Relaxed structures from a DFT study of an O vacancy holding one H in amorphous In-Zn oxide (In:Zn = 1:1)

They can include metastable forms and reference structures, such as a clean host or a free molecule. Learned potentials proposed many of the starting structures, and made any amorphous part.

A periodic cell (HIn36O89Zn36, charge +1), relaxed in HSE06:
162
Lattice="12.7562 0 0 0 12.7562 0 0 0 12.7562" pbc="T T T"
In 0.06 2.463 0.042
O 0.477 7.204 0.103
O 10.828 12.194 0.246
In 9.045 0.935 0.335
O 1.838 3.671 0.302
In 4.55 7.689 0.291
O 6.923 1.638 0.621
O 6.746 7.305 0.737
O 3.956 11.146 0.696
O 10.727 2.19 0.804
O 3.433 1.045 0.909
In 5.434 0.028 0.988
In 10.254 4.224 0.977
Zn 3.721 4.319 1.099
In 11.067 10.284 1.141
In 2.035 12.155 1.066
O 3.452 6.16 1.294
O 9.121 9.514 1.286
O 0.54 10.497 1.261
O 6.677 11.031 1.27
O 8.046 4.506 1.425
O 11.001 6.126 1.352
O 0.597 0.989 1.471
Zn 11.483 0.448 1.768
Zn 6.733 3.063 1.956
O 9.005 0.348 2.254
In 0.058 6.916 2.263
O 4.82 8.358 2.259
Zn 5.044 10.274 2.255
O 4.833 3.407 2.405
O 11.679 8.625 2.432
Zn 3.719 1.824 2.745
In 8.273 11.15 2.659
In 6.691 7.494 2.89
O 1.77 8.006 2.867
O 5.025 0.376 3.096
O 10.29 3.679 3.156
In 0.952 9.839 3.172
O 10.315 10.716 3.234
Zn 8.638 4.885 3.318
O 8.625 6.839 3.253
In 3.503 6.967 3.276
In 9.741 8.618 3.32
O 1.978 11.772 3.285
O 7.611 9.302 3.538
O 11.501 0.462 3.688
In 9.612 1.732 3.687
O 7.526 2.396 3.671
O 5.393 6.144 3.934
In 0.749 0.822 4.019
Zn 4.592 4.321 4.107
O 4.908 10.44 4.146
Zn 6.586 0.659 4.159
O 2.494 1.865 4.233
O 2.745 4.981 4.281
Zn 3.76 11.928 4.326
O 0.124 6.315 4.371
In 11.506 4.628 4.649
H 10.434 6.058 4.629
O 7.689 11.891 4.556
Zn 11.291 11.423 4.743
O 12.69 9.696 4.94
O 12.729 2.875 5.021
O 8.227 4.871 5.218
Zn 8.746 6.772 5.337
In 6.617 9.979 5.285
Zn 1.855 6.358 5.518
Zn 11.961 7.821 5.481
O 10.055 8.335 5.483
In 7.15 3.195 5.63
In 2 3.415 5.578
O 3.452 7.486 5.594
O 9.584 1.563 5.731
O 5.027 3.287 5.67
O 6.958 7.778 5.718
Zn 5.267 6.665 5.869
O 0.498 12.408 5.868
O 6.776 1.12 6.176
O 3.718 12.667 6.151
Zn 4.769 1.502 6.316
Zn 1.077 10.444 6.25
Zn 11.309 2.243 6.357
In 8.567 12.552 6.441
O 10.501 11.483 6.522
O 10.993 4.183 6.685
Zn 1.985 0.395 6.903
O 1.598 5.02 6.913
O 8.045 10.508 6.874
Zn 3.813 8.752 7.039
Zn 9.78 9.631 6.963
O 5.378 9.981 7.021
O 12.482 7.099 7.236
O 2.678 10.334 7.241
O 2.131 2.297 7.475
Zn 12.437 5.184 7.5
Zn 7.384 7.117 7.465
Zn 9.278 4.343 7.601
O 7.473 3.49 7.688
O 5.686 6.218 7.796
O 9.025 6.228 7.95
In 12.01 11.991 7.9
O 11.609 1.334 8.026
O 0.031 10.071 7.965
In 4.419 11.615 7.974
O 4.96 0.994 8.305
Zn 6.856 1.656 8.315
Zn 6.91 10.002 8.317
O 8.343 0.366 8.589
Zn 2.14 4.746 8.742
O 1.135 12.701 8.68
Zn 3.644 2.21 8.931
In 6.114 4.535 8.915
In 12.124 8.247 8.871
O 10.188 9.03 8.942
O 3.921 8.23 8.97
Zn 1.796 10.178 8.973
In 0.591 2.019 9.125
O 0.131 4.075 9.127
O 4.021 4.104 9.144
O 7.397 8.321 9.062
O 9.868 3.294 9.374
In 10.144 1.163 9.531
O 5.951 11.162 9.48
In 9.127 7.264 9.723
O 3.284 11.209 9.822
In 5.692 7.542 9.882
O 11.023 11.969 9.854
O 6.628 2.798 10.104
O 0.984 8.741 10.126
O 11.198 6.622 10.264
O 2.412 1.773 10.432
In 11.239 4.485 10.399
O 7.069 5.83 10.413
In 2.686 7.548 10.447
In 7.388 12.292 10.436
Zn 2.104 12.606 10.409
O 2.036 5.586 10.55
Zn 10.179 10.309 10.51
Zn 8.388 3.259 10.681
O 12.215 1.601 10.943
Zn 3.865 4.756 11
O 8.724 1.166 11.12
O 4.474 6.566 11.264
O 8.461 10.728 11.27
In 4.574 10.729 11.376
Zn 12.091 12.411 11.484
O 5.634 0.014 11.607
O 5.774 9.041 11.648
Zn 5.88 2.091 11.731
O 9.349 4.539 11.784
O 9.007 7.565 11.809
O 1.146 11.699 11.82
O 2.989 8.905 12.045
O 11.487 9.384 11.954
Zn 2.982 2.251 12.226
O 4.55 3.454 12.203
In 0.941 9.406 12.219
O 12.092 4.364 12.267
Zn 1.09 5.37 12.292
In 11.108 7.296 12.341
In 7.781 5.855 12.446
In 7.663 9.284 12.604

A periodic cell (HIn36O89Zn36, charge +1), relaxed in r2SCAN:
162
Lattice="12.7562 0 0 0 12.7562 0 0 0 12.7562" pbc="T T T"
O 0.48 7.23 0.043
O 10.836 12.295 0.229
In 8.93 0.822 0.318
O 2.121 3.914 0.341
In 4.584 7.711 0.298
O 6.853 1.649 0.55
O 6.78 7.285 0.748
O 3.917 11.164 0.699
In 5.436 0.014 0.944
O 3.44 1.104 0.854
In 10.303 4.216 0.993
Zn 3.973 4.42 1.033
In 11.052 10.361 1.122
In 2.032 12.232 1.079
O 10.318 2.134 1.219
O 0.522 10.574 1.237
O 6.623 10.937 1.208
O 10.88 6.212 1.297
O 9.138 9.483 1.269
O 8.038 4.533 1.416
O 3.56 6.213 1.371
Zn 11.669 0.673 1.547
In 0.559 3.384 1.61
O 0.738 1.205 1.709
Zn 6.772 3.063 1.878
O 8.634 0.25 2.246
In 0.014 6.844 2.19
Zn 4.991 10.301 2.247
O 4.879 8.383 2.288
O 4.907 3.433 2.425
O 11.74 8.645 2.39
Zn 3.767 1.842 2.685
In 8.206 11.049 2.655
In 6.733 7.445 2.905
O 1.705 7.936 2.928
O 5.028 0.357 3.056
In 0.904 9.81 3.128
O 10.295 10.702 3.227
O 10.271 3.824 3.263
Zn 8.577 4.886 3.292
O 8.71 6.82 3.333
In 3.534 7.085 3.327
In 9.805 8.595 3.293
O 1.978 11.742 3.28
In 9.665 1.703 3.393
H 2.108 4.766 3.425
O 11.468 0.458 3.552
O 7.562 2.42 3.591
O 7.628 9.243 3.567
Zn 6.639 0.667 4.033
In 0.754 0.8 4.012
O 5.369 6.12 3.984
O 2.498 1.915 4.098
O 4.833 10.405 4.143
Zn 4.768 4.271 4.151
O 2.661 5.048 4.171
Zn 3.743 11.941 4.311
O 12.675 6.311 4.396
In 11.827 4.409 4.478
O 7.589 11.832 4.581
Zn 11.292 11.474 4.678
O 12.65 9.669 4.92
O 0.102 2.686 5.136
O 8.147 4.932 5.173
In 6.56 9.948 5.279
Zn 8.695 6.778 5.402
Zn 11.97 7.873 5.528
O 10.057 8.23 5.488
O 9.493 1.625 5.565
In 7.732 2.995 5.631
O 3.366 7.427 5.621
In 2.272 3.262 5.717
Zn 1.678 6.442 5.679
O 6.875 7.768 5.711
O 4.449 3.334 5.777
O 0.465 12.34 5.827
Zn 5.221 6.62 5.915
O 6.737 1.176 6.095
O 3.702 12.684 6.129
Zn 1.072 10.389 6.2
Zn 4.796 1.525 6.298
Zn 11.253 2.227 6.266
O 10.45 11.45 6.437
In 8.533 12.483 6.389
O 10.971 4.242 6.472
Zn 1.948 0.276 6.915
O 1.612 4.915 6.861
O 8.037 10.426 6.876
Zn 9.777 9.571 6.962
O 5.343 9.949 7.025
Zn 3.778 8.732 7.056
O 12.655 7.04 7.188
O 2.646 10.329 7.229
Zn 12.409 5.103 7.46
Zn 7.345 7.143 7.46
O 2.106 2.154 7.56
O 7.521 3.481 7.653
Zn 9.365 4.397 7.684
O 5.666 6.206 7.805
O 9.048 6.282 7.804
O 11.549 1.276 7.875
O 12.725 9.987 7.876
In 11.939 11.922 7.859
In 4.403 11.61 7.963
O 4.971 0.981 8.296
Zn 6.847 1.656 8.299
Zn 6.892 9.955 8.316
O 8.323 0.351 8.496
Zn 2.093 4.712 8.734
O 1.077 12.574 8.691
In 6.09 4.487 8.865
In 12.141 8.155 8.864
O 10.201 8.977 8.915
Zn 1.692 10.279 8.943
Zn 3.626 2.162 8.952
O 3.935 8.22 8.963
In 0.517 1.954 9.067
O 0.121 4.049 9.075
O 3.983 4.073 9.117
O 7.41 8.288 9.071
O 9.842 3.347 9.311
In 10.12 1.173 9.464
O 5.932 11.116 9.465
In 9.16 7.178 9.681
O 3.245 11.221 9.813
O 11.005 11.941 9.822
In 5.698 7.5 9.893
O 6.625 2.768 10.045
O 0.975 8.796 10.108
O 11.226 6.516 10.23
O 2.339 1.795 10.428
O 7.117 5.778 10.373
In 2.671 7.58 10.444
In 7.38 12.27 10.386
Zn 2.104 12.634 10.429
O 2.006 5.604 10.501
Zn 10.199 10.29 10.488
In 11.365 4.136 10.586
O 11.86 1.754 10.678
Zn 8.375 3.248 10.657
Zn 3.831 4.746 10.967
O 8.676 1.146 11.075
O 4.451 6.548 11.276
O 8.481 10.735 11.268
In 4.54 10.703 11.366
Zn 12.046 12.648 11.423
O 5.766 9.007 11.628
O 5.606 12.742 11.558
Zn 5.827 2.05 11.65
O 9.404 4.44 11.79
O 8.994 7.555 11.758
O 1.067 11.853 11.845
O 11.466 9.421 11.934
O 2.986 8.957 12.04
O 4.584 3.45 12.138
Zn 2.877 2.324 12.208
Zn 1.074 5.405 12.226
In 0.913 9.485 12.187
In 11.104 7.309 12.261
In 7.827 5.829 12.426
O 12.195 4.246 12.505
In 7.663 9.271 12.582

A periodic cell (HIn36O89Zn36, charge +1), relaxed in HSE06:
162
Lattice="12.7562 0 0 0 12.7562 0 0 0 12.7562" pbc="T T T"
O 0.468 7.223 0.057
O 10.836 12.283 0.244
In 8.927 0.828 0.33
O 2.111 3.916 0.341
In 4.575 7.721 0.289
O 6.854 1.645 0.559
O 6.782 7.296 0.73
O 3.922 11.171 0.683
In 5.431 0.017 0.942
O 3.434 1.09 0.854
In 10.305 4.212 0.975
Zn 3.966 4.414 1.031
In 11.047 10.35 1.125
In 2.032 12.221 1.08
O 10.308 2.139 1.215
O 0.52 10.547 1.237
O 6.632 10.959 1.221
O 10.887 6.196 1.281
O 9.126 9.498 1.269
O 8.039 4.543 1.404
O 3.599 6.217 1.375
Zn 11.66 0.675 1.555
In 0.561 3.382 1.611
O 0.734 1.2 1.708
Zn 6.775 3.068 1.884
O 8.658 0.246 2.249
In 12.752 6.845 2.193
Zn 5.007 10.311 2.247
O 4.875 8.394 2.269
O 4.903 3.432 2.427
O 11.717 8.633 2.393
Zn 3.77 1.832 2.691
In 8.208 11.053 2.662
In 6.723 7.462 2.87
O 1.697 7.923 2.93
O 5.04 0.356 3.05
In 0.905 9.796 3.121
O 10.291 10.695 3.225
O 10.285 3.818 3.256
Zn 8.604 4.897 3.281
O 8.686 6.838 3.312
In 3.54 7.1 3.309
In 9.791 8.604 3.293
O 1.975 11.725 3.267
In 9.669 1.708 3.392
H 2.08 4.794 3.433
O 11.469 0.465 3.557
O 7.579 2.424 3.593
O 7.615 9.246 3.568
Zn 6.655 0.67 4.029
In 0.752 0.795 4
O 5.372 6.146 3.976
O 2.482 1.907 4.096
Zn 4.741 4.294 4.139
O 4.853 10.412 4.144
O 2.652 5.066 4.163
Zn 3.745 11.934 4.318
O 12.661 6.29 4.385
In 11.821 4.397 4.484
O 7.601 11.834 4.587
Zn 11.287 11.477 4.678
O 12.669 9.654 4.909
O 0.1 2.688 5.129
O 8.177 4.925 5.168
In 6.564 9.955 5.284
Zn 8.652 6.801 5.368
Zn 11.968 7.858 5.524
O 10.054 8.229 5.473
O 9.496 1.622 5.558
In 7.758 2.996 5.628
O 3.377 7.439 5.615
In 2.259 3.244 5.718
Zn 1.711 6.412 5.653
O 4.415 3.326 5.751
O 6.888 7.78 5.753
O 0.467 12.345 5.814
Zn 5.229 6.639 5.912
O 6.747 1.192 6.087
O 3.703 12.682 6.138
Zn 1.055 10.4 6.21
Zn 4.8 1.527 6.297
Zn 11.259 2.219 6.273
O 10.45 11.462 6.441
In 8.534 12.487 6.392
O 10.979 4.233 6.476
Zn 1.942 0.272 6.917
O 1.611 4.905 6.854
Zn 9.771 9.578 6.945
O 8.033 10.438 6.876
O 5.34 9.968 7.02
Zn 3.773 8.749 7.064
O 12.638 7.045 7.201
O 2.641 10.34 7.238
Zn 12.416 5.104 7.462
Zn 7.344 7.107 7.494
O 2.091 2.151 7.562
O 7.518 3.487 7.644
Zn 9.37 4.398 7.691
O 5.665 6.182 7.806
O 11.551 1.266 7.885
O 9.046 6.273 7.857
O 12.716 9.998 7.881
In 11.931 11.922 7.871
In 4.41 11.618 7.967
O 4.97 0.987 8.288
Zn 6.853 1.658 8.292
Zn 6.882 9.942 8.312
O 8.332 0.356 8.499
Zn 2.099 4.709 8.732
O 1.069 12.567 8.696
In 6.095 4.48 8.873
In 12.15 8.163 8.864
O 10.216 8.982 8.913
Zn 1.69 10.296 8.947
Zn 3.617 2.16 8.951
O 3.948 8.201 8.965
In 0.515 1.947 9.073
O 0.122 4.04 9.08
O 3.992 4.069 9.121
O 7.402 8.281 9.089
O 9.854 3.332 9.318
In 10.126 1.165 9.473
O 5.945 11.136 9.454
In 9.182 7.214 9.686
O 3.264 11.231 9.82
O 11.002 11.94 9.825
In 5.699 7.491 9.907
O 6.636 2.767 10.045
O 0.976 8.803 10.108
O 11.232 6.536 10.237
O 2.334 1.787 10.426
O 7.068 5.763 10.401
In 2.676 7.595 10.438
In 7.39 12.263 10.39
Zn 2.097 12.626 10.437
O 2.009 5.627 10.489
Zn 10.202 10.289 10.496
In 11.366 4.126 10.579
O 11.862 1.742 10.67
Zn 8.387 3.238 10.655
Zn 3.836 4.76 10.961
O 8.685 1.122 11.088
O 4.439 6.565 11.28
O 8.47 10.715 11.255
In 4.557 10.722 11.365
Zn 12.043 12.64 11.434
O 5.758 9.025 11.637
O 5.628 12.733 11.566
Zn 5.837 2.057 11.655
O 9.4 4.446 11.788
O 8.995 7.548 11.754
O 1.069 11.85 11.861
O 2.968 8.942 12.045
O 11.466 9.407 11.95
O 4.57 3.445 12.128
Zn 2.872 2.322 12.213
Zn 1.064 5.401 12.209
In 0.908 9.458 12.199
In 11.106 7.298 12.259
In 7.829 5.835 12.42
O 12.186 4.239 12.484
In 7.661 9.273 12.581

A periodic cell (HIn36O89Zn36, charge +1), relaxed in r2SCAN:
162
Lattice="12.7562 0 0 0 12.7562 0 0 0 12.7562" pbc="T T T"
O 0.467 7.206 0.09
O 10.84 12.274 0.239
In 8.909 0.777 0.333
In 4.591 7.713 0.273
O 2.106 3.813 0.44
O 6.837 1.632 0.56
O 6.789 7.361 0.729
O 3.96 11.116 0.672
O 3.452 1.053 0.858
In 10.534 4.142 0.927
In 5.433 0.006 0.959
Zn 3.966 4.359 1.038
In 2.077 12.126 0.999
In 11.073 10.347 1.106
O 10.321 2.084 1.168
O 0.573 10.51 1.226
O 6.639 10.947 1.223
O 3.561 6.169 1.262
O 10.788 6.192 1.279
O 9.144 9.509 1.278
O 7.801 4.576 1.393
Zn 11.7 0.707 1.511
O 0.803 0.994 1.7
Zn 6.685 3.06 1.874
In 0.855 3.267 2.021
In 12.646 6.754 2.237
Zn 5.014 10.246 2.222
O 8.599 0.281 2.283
O 4.796 8.334 2.289
O 11.731 8.649 2.34
O 4.835 3.388 2.461
Zn 3.722 1.8 2.719
In 8.228 11.057 2.666
In 6.703 7.48 2.871
O 1.608 7.754 3.037
O 5.014 0.372 3.102
O 10.289 3.8 3.131
Zn 8.591 4.927 3.093
In 0.912 9.671 3.095
In 3.475 6.903 3.249
O 10.317 10.725 3.22
O 8.672 6.838 3.324
In 9.83 8.596 3.292
O 2.104 11.563 3.264
In 9.687 1.729 3.358
O 11.52 0.52 3.576
O 7.554 2.491 3.601
O 7.648 9.249 3.567
In 0.872 0.447 3.878
O 2.165 2.105 3.877
Zn 6.669 0.707 4.023
O 5.446 6.099 3.967
Zn 4.63 4.316 4.146
O 4.941 10.37 4.117
H 12.649 2.829 4.24
O 2.718 5.125 4.317
O 12.067 6.384 4.264
Zn 3.838 11.851 4.339
O 7.615 11.869 4.59
Zn 11.279 11.487 4.68
In 10.99 4.771 4.821
O 12.672 9.694 4.904
O 8.752 4.893 5.135
O 12.632 3.11 5.168
In 6.626 9.971 5.29
Zn 8.683 6.867 5.378
O 9.511 1.68 5.533
Zn 12.001 7.903 5.522
O 10.051 8.307 5.492
In 7.787 3.062 5.603
In 2.234 3.38 5.634
O 3.544 7.599 5.626
O 4.382 3.249 5.714
O 6.937 7.785 5.733
O 0.509 12.343 5.79
Zn 2.19 6.339 5.857
Zn 5.282 6.674 5.869
O 6.788 1.227 6.106
O 3.688 12.711 6.076
Zn 1.098 10.385 6.196
Zn 4.832 1.511 6.271
Zn 11.203 2.261 6.332
O 10.472 11.497 6.444
In 8.55 12.528 6.397
O 10.935 4.207 6.82
Zn 1.951 0.325 6.897
O 8.066 10.474 6.888
O 1.64 4.952 6.973
Zn 9.795 9.605 6.967
O 5.385 10.032 7.017
Zn 3.849 8.807 7.104
O 12.605 7.075 7.192
O 2.669 10.373 7.232
O 2.055 2.208 7.48
Zn 12.468 5.173 7.512
Zn 7.343 7.158 7.496
O 7.463 3.567 7.587
O 5.661 6.222 7.786
O 9.04 6.322 7.828
O 11.549 1.27 7.883
Zn 9.279 4.432 7.855
O 0.003 10.004 7.88
In 11.951 11.92 7.89
In 4.401 11.656 7.962
O 4.962 1.002 8.271
Zn 6.851 1.702 8.278
Zn 6.915 10.009 8.319
O 8.328 0.395 8.499
O 1.089 12.611 8.66
Zn 2.093 4.678 8.837
Zn 3.596 2.185 8.887
In 6.082 4.531 8.906
In 12.125 8.18 8.859
O 10.199 9.019 8.916
O 3.944 8.263 8.991
Zn 1.732 10.236 8.95
In 0.512 1.963 9.076
O 0.148 4.05 9.1
O 3.995 4.074 9.134
O 7.411 8.341 9.073
O 9.792 3.321 9.391
In 10.131 1.169 9.502
O 5.929 11.148 9.463
In 9.15 7.231 9.695
O 3.249 11.232 9.802
O 11.003 11.932 9.828
In 5.716 7.543 9.906
O 6.639 2.782 10.035
O 0.988 8.753 10.093
O 11.202 6.532 10.194
O 2.35 1.793 10.401
O 7.143 5.817 10.369
In 2.684 7.539 10.445
In 7.382 12.287 10.384
Zn 2.086 12.632 10.407
In 11.341 4.221 10.524
Zn 10.2 10.292 10.514
O 2.035 5.569 10.597
O 11.874 1.717 10.684
Zn 8.361 3.215 10.773
Zn 3.86 4.734 11.003
O 8.666 1.134 11.098
O 4.491 6.538 11.25
In 4.559 10.712 11.334
O 8.481 10.756 11.279
Zn 12.059 12.63 11.433
Zn 5.819 2.025 11.634
O 5.774 9.028 11.613
O 5.608 12.74 11.56
O 9.006 7.572 11.767
O 1.069 11.795 11.803
O 9.384 4.428 11.864
O 11.468 9.391 11.918
O 2.988 8.924 12.031
O 4.567 3.399 12.137
Zn 2.851 2.281 12.213
In 11.12 7.262 12.25
In 0.906 9.395 12.186
Zn 1.12 5.346 12.348
O 12.188 4.371 12.365
In 7.843 5.846 12.449
In 7.675 9.283 12.588

A periodic cell (HIn36O89Zn36, charge +1), relaxed in HSE06:
162
Lattice="12.7562 0 0 0 12.7562 0 0 0 12.7562" pbc="T T T"
O 0.449 7.193 0.107
O 10.842 12.255 0.249
In 8.915 0.788 0.343
In 4.579 7.731 0.267
O 2.096 3.809 0.454
O 6.842 1.63 0.571
O 6.789 7.407 0.707
O 3.969 11.119 0.65
O 3.448 1.033 0.852
In 10.618 4.116 0.907
In 5.431 0.009 0.958
Zn 3.962 4.352 1.035
In 2.082 12.1 0.992
In 11.067 10.335 1.11
O 10.334 2.078 1.167
O 0.575 10.481 1.228
O 6.644 10.969 1.235
O 3.593 6.17 1.259
O 10.814 6.159 1.271
O 9.133 9.531 1.277
O 7.636 4.666 1.425
Zn 11.697 0.683 1.528
O 0.809 0.952 1.701
Zn 6.663 3.061 1.884
In 0.851 3.233 2.022
In 12.628 6.771 2.247
Zn 5.029 10.248 2.224
O 8.63 0.275 2.28
O 4.788 8.338 2.277
O 11.704 8.646 2.349
O 4.808 3.376 2.468
Zn 3.715 1.782 2.719
In 8.225 11.062 2.672
In 6.694 7.481 2.837
Zn 8.597 4.941 3.048
O 1.605 7.749 3.024
O 5.022 0.366 3.096
O 10.266 3.8 3.105
In 0.912 9.661 3.095
In 3.474 6.902 3.226
O 10.308 10.723 3.224
O 8.66 6.857 3.298
In 9.807 8.615 3.296
O 2.104 11.541 3.26
In 9.69 1.731 3.353
O 11.527 0.524 3.582
O 7.564 2.486 3.602
O 7.63 9.249 3.562
In 0.878 0.426 3.862
O 2.149 2.088 3.884
Zn 6.676 0.706 4.026
O 5.439 6.125 3.961
Zn 4.619 4.332 4.136
O 4.96 10.376 4.12
H 12.648 2.811 4.242
O 2.717 5.133 4.303
O 12.055 6.363 4.256
Zn 3.842 11.843 4.35
O 7.627 11.871 4.595
Zn 11.271 11.495 4.684
In 10.978 4.753 4.796
O 12.691 9.675 4.899
O 8.757 4.896 5.114
O 12.617 3.118 5.156
Zn 8.658 6.874 5.338
In 6.63 9.974 5.293
O 9.518 1.68 5.52
Zn 11.987 7.888 5.515
O 10.041 8.308 5.48
In 7.814 3.06 5.595
In 2.231 3.374 5.628
O 3.552 7.604 5.648
O 4.356 3.238 5.69
Zn 2.218 6.325 5.842
O 6.952 7.797 5.766
O 0.514 12.345 5.773
Zn 5.294 6.698 5.867
O 6.798 1.239 6.102
O 3.69 12.709 6.087
Zn 1.081 10.396 6.21
Zn 4.836 1.515 6.275
Zn 11.207 2.259 6.336
In 8.548 12.53 6.403
O 10.471 11.51 6.454
O 10.93 4.21 6.798
Zn 1.943 0.328 6.896
O 8.061 10.486 6.889
O 1.647 4.948 6.96
Zn 9.786 9.611 6.958
O 5.383 10.053 7.014
Zn 3.847 8.825 7.119
O 12.583 7.078 7.202
O 2.664 10.384 7.247
O 2.044 2.21 7.48
Zn 12.476 5.167 7.486
Zn 7.349 7.136 7.521
O 7.472 3.568 7.574
O 5.674 6.201 7.787
O 11.547 1.269 7.892
Zn 9.287 4.429 7.856
O 9.038 6.312 7.884
O 12.748 10.017 7.89
In 11.938 11.924 7.908
In 4.405 11.666 7.963
O 4.964 1.01 8.266
Zn 6.86 1.707 8.276
Zn 6.904 10.001 8.316
O 8.345 0.408 8.505
O 1.079 12.609 8.661
Zn 2.104 4.676 8.828
Zn 3.591 2.188 8.888
In 6.101 4.529 8.909
In 12.132 8.188 8.857
O 10.21 9.012 8.92
O 3.959 8.245 8.998
Zn 1.729 10.251 8.959
In 0.512 1.961 9.083
O 0.15 4.045 9.086
O 4.014 4.074 9.133
O 7.403 8.339 9.088
O 9.81 3.333 9.416
In 10.145 1.175 9.518
O 5.947 11.181 9.45
In 9.154 7.255 9.71
O 3.269 11.244 9.808
O 10.989 11.928 9.829
In 5.72 7.54 9.922
O 6.661 2.791 10.039
O 0.987 8.751 10.092
O 11.198 6.539 10.209
O 2.346 1.788 10.399
O 7.116 5.812 10.394
In 2.692 7.551 10.442
In 7.404 12.285 10.385
Zn 2.078 12.627 10.409
In 11.347 4.276 10.486
Zn 10.201 10.284 10.521
O 2.046 5.588 10.58
O 11.89 1.685 10.676
Zn 8.382 3.215 10.794
Zn 3.876 4.749 10.992
O 8.681 1.119 11.112
O 4.49 6.555 11.258
In 4.592 10.749 11.322
O 8.468 10.735 11.264
Zn 12.059 12.608 11.437
Zn 5.833 2.036 11.64
O 5.761 9.053 11.611
O 5.641 12.738 11.568
O 9.009 7.561 11.774
O 1.076 11.782 11.81
O 9.361 4.421 11.93
O 11.468 9.372 11.935
O 2.958 8.893 12.047
O 4.551 3.394 12.125
Zn 2.846 2.281 12.219
In 0.897 9.359 12.2
O 12.198 4.368 12.307
Zn 1.128 5.343 12.333
In 11.114 7.251 12.259
In 7.828 5.853 12.461
In 7.666 9.292 12.591
